Relaxed surfaces of VMgO2 (P4/mmm)

Miller indices refer to the conventional cell with roughly a = 3.0 Å, c = 4.3 Å. A slab's termination, or an adsorbate's site, needn't be the most stable one. Unless it was free, the lattice is the bulk crystal's, which may come from another functional.

A (110) slab (10 Mg, 20 O and 10 V atoms), relaxed in r2SCAN+U:
40
Lattice="4.2739 0 0 0 8.5501 0 0 0 23.1078" pbc="T T F"
O 2.137 0 7.222
O 2.137 4.275 7.222
V 0 0 7.32
O 0 2.138 7.346
Mg 2.137 2.138 7.348
V 0 4.275 7.32
O 0 6.413 7.346
Mg 2.137 6.413 7.348
O 0 0 9.417
V 2.137 0 9.394
Mg 0 2.138 9.429
O 2.137 2.138 9.44
O 0 4.275 9.417
V 2.137 4.275 9.394
Mg 0 6.413 9.429
O 2.137 6.413 9.44
V 0 0 11.554
O 2.137 0 11.554
O 0 2.138 11.554
Mg 2.137 2.138 11.554
V 0 4.275 11.554
O 2.137 4.275 11.554
O 0 6.413 11.554
Mg 2.137 6.413 11.554
O 0 0 13.69
V 2.137 0 13.713
Mg 0 2.138 13.679
O 2.137 2.138 13.668
O 0 4.275 13.69
V 2.137 4.275 13.713
Mg 0 6.413 13.679
O 2.137 6.413 13.668
V 0 0 15.788
O 0 2.138 15.762
Mg 2.137 2.138 15.76
V 0 4.275 15.788
O 0 6.413 15.762
Mg 2.137 6.413 15.76
O 2.137 0 15.886
O 2.137 4.275 15.886

A (001) slab (6 Mg, 12 O and 6 V atoms), relaxed in r2SCAN+U with the first 8 atoms held:
24
Lattice="4.2739 0 0 0 4.2739 0 0 0 25.2476" pbc="T T F"
V 0 0 11.555
O 2.137 0 11.555
O 0 2.137 11.555
V 2.137 2.137 11.555
O 0 0 13.693
Mg 2.137 0 13.693
Mg 0 2.137 13.693
O 2.137 2.137 13.693
V 0 0 7.302
O 2.137 0 7.346
O 0 2.137 7.346
V 2.137 2.137 7.302
O 0 0 9.415
Mg 2.137 0 9.42
Mg 0 2.137 9.42
O 2.137 2.137 9.415
V 0 0 15.837
O 2.137 0 15.821
O 0 2.137 15.821
V 2.137 2.137 15.837
Mg 2.137 0 17.92
Mg 0 2.137 17.92
O 0 0 18.001
O 2.137 2.137 18.001

A (210) slab (16 Mg, 32 O and 16 V atoms), relaxed in r2SCAN+U with the first 24 atoms held:
64
Lattice="7.9964 0 0 3.4253 7.2256 0 0 0 24.6965" pbc="T T F"
V 0 0 10.659
O 6.854 1.806 10.659
V 5.711 3.613 10.659
O 4.568 5.419 10.659
Mg 5.14 0.723 11.335
O 3.998 2.529 11.335
Mg 2.855 4.335 11.335
O 9.708 6.142 11.335
V 2.284 1.445 12.01
O 9.138 3.252 12.01
V 7.995 5.058 12.01
O 6.852 6.864 12.01
O 0.571 0.361 12.686
Mg 7.425 2.168 12.686
O 6.282 3.974 12.686
Mg 5.139 5.78 12.686
O 5.711 1.084 13.362
V 4.569 2.89 13.362
O 3.426 4.697 13.362
V 10.279 6.503 13.362
Mg 3.998 0 14.038
O 2.855 1.806 14.038
Mg 1.713 3.613 14.038
O 8.566 5.419 14.038
O 2.763 1.748 7.224
O 8.474 5.361 7.224
Mg 9.536 3.503 7.374
Mg 7.25 7.116 7.374
V 1.127 0.713 8.015
V 6.838 4.326 8.015
O 7.965 2.509 8.053
O 5.679 6.122 8.053
O 5.143 3.254 8.624
O 10.854 6.866 8.624
Mg 6.338 1.48 8.714
Mg 4.052 5.093 8.714
O 4.6 0.38 9.227
V 3.435 2.173 9.215
O 2.314 3.993 9.227
V 9.146 5.786 9.215
O 1.721 1.089 9.992
Mg 8.57 2.892 10.018
O 7.432 4.702 9.992
Mg 6.284 6.505 10.018
V 1.127 0.713 14.715
O 7.994 2.528 14.654
V 6.838 4.326 14.715
O 5.708 6.141 14.654
O 5.099 3.226 15.433
O 10.81 6.839 15.433
Mg 6.221 1.406 15.498
Mg 3.935 5.019 15.498
O 4.493 0.313 15.988
O 2.207 3.926 15.988
V 3.357 2.124 16.055
V 9.068 5.736 16.055
Mg 8.574 2.895 16.645
Mg 6.289 6.508 16.645
O 1.773 1.121 16.798
O 7.484 4.734 16.798
V 0.114 0.072 17.321
O 7.005 1.902 17.299
V 5.825 3.685 17.321
O 4.72 5.515 17.299
